Relaxed crystal structures

CaPd3Ga2 (P6/mmm), relaxed in r2SCAN:
{"group": "P6/mmm", "cell": {"a": 5.6, "c": 3.929}, "sites": [["Ca", "1a", 0, 0, 0], ["Pd", "3g", 0.5, 0, 0.5], ["Ga", "2c", "1/3", "2/3", 0]]}

YPdGa (Pnma), relaxed in r2SCAN:
{"group": "Pnma", "cell": {"a": 6.986, "b": 4.46, "c": 7.548}, "sites": [["Y", "4c", 0.015, 0.25, 0.2018], ["Pd", "4c", 0.2891, 0.25, 0.9085], ["Ga", "4c", 0.1826, 0.25, 0.5796]]}

Y2PdGa (P21/m), relaxed in r2SCAN:
{"group": "P2_1/m", "cell": {"a": 5.924, "b": 4.481, "c": 7.485, "beta": 111.75}, "sites": [["Y", "2e", 0.1803, 0.25, 0.4142], ["Y", "2e", 0.7176, 0.25, 0.927], ["Pd", "2e", 0.1597, 0.25, 0.7946], ["Ga", "2e", 0.6208, 0.25, 0.2979]]}

Y2PdGa (Pmma), relaxed in r2SCAN:
{"group": "Pmma", "cell": {"a": 4.162, "b": 4.134, "c": 10.792}, "sites": [["Y", "2e", 0.25, 0, 0.1378], ["Y", "2f", 0.25, 0.5, 0.6442], ["Ga", "2e", 0.25, 0, 0.4256], ["Pd", "2f", 0.25, 0.5, 0.9154]]}

SrPd6Ga4 (P-6m2), relaxed in r2SCAN:
{"group": "P-6m2", "cell": {"a": 7.307, "c": 3.971}, "sites": [["Sr", "1a", 0, 0, 0], ["Pd", "3j", 0.5328, 0.4672, 0], ["Pd", "3k", 0.2016, 0.7984, 0.5], ["Ga", "1c", "1/3", "2/3", 0], ["Ga", "3k", 0.7973, 0.2027, 0.5]]}

MgPd3Ga2 (P-3m1), relaxed in r2SCAN:
{"group": "P-3m1", "cell": {"a": 4.37, "c": 10.728}, "sites": [["Mg", "2d", "1/3", "2/3", 0.1686], ["Pd", "2c", 0, 0, 0.26], ["Pd", "2d", "1/3", "2/3", 0.4253], ["Pd", "2d", "1/3", "2/3", 0.9186], ["Ga", "1a", 0, 0, 0], ["Ga", "1b", 0, 0, 0.5], ["Ga", "2d", "1/3", "2/3", 0.6732]]}

MgPd3Ga2 (P-3m1), relaxed in r2SCAN:
{"group": "P-3m1", "cell": {"a": 4.37, "c": 5.374}, "sites": [["Mg", "1a", 0, 0, 0], ["Pd", "1b", 0, 0, 0.5], ["Pd", "2d", "1/3", "2/3", 0.1983], ["Ga", "2d", "1/3", "2/3", 0.6868]]}

RaPd6Ga4 (P-6m2), relaxed in r2SCAN:
{"group": "P-6m2", "cell": {"a": 7.426, "c": 4.021}, "sites": [["Ra", "1a", 0, 0, 0], ["Pd", "3j", 0.5329, 0.4671, 0], ["Pd", "3k", 0.2053, 0.7947, 0.5], ["Ga", "1c", "1/3", "2/3", 0], ["Ga", "3k", 0.7924, 0.2076, 0.5]]}
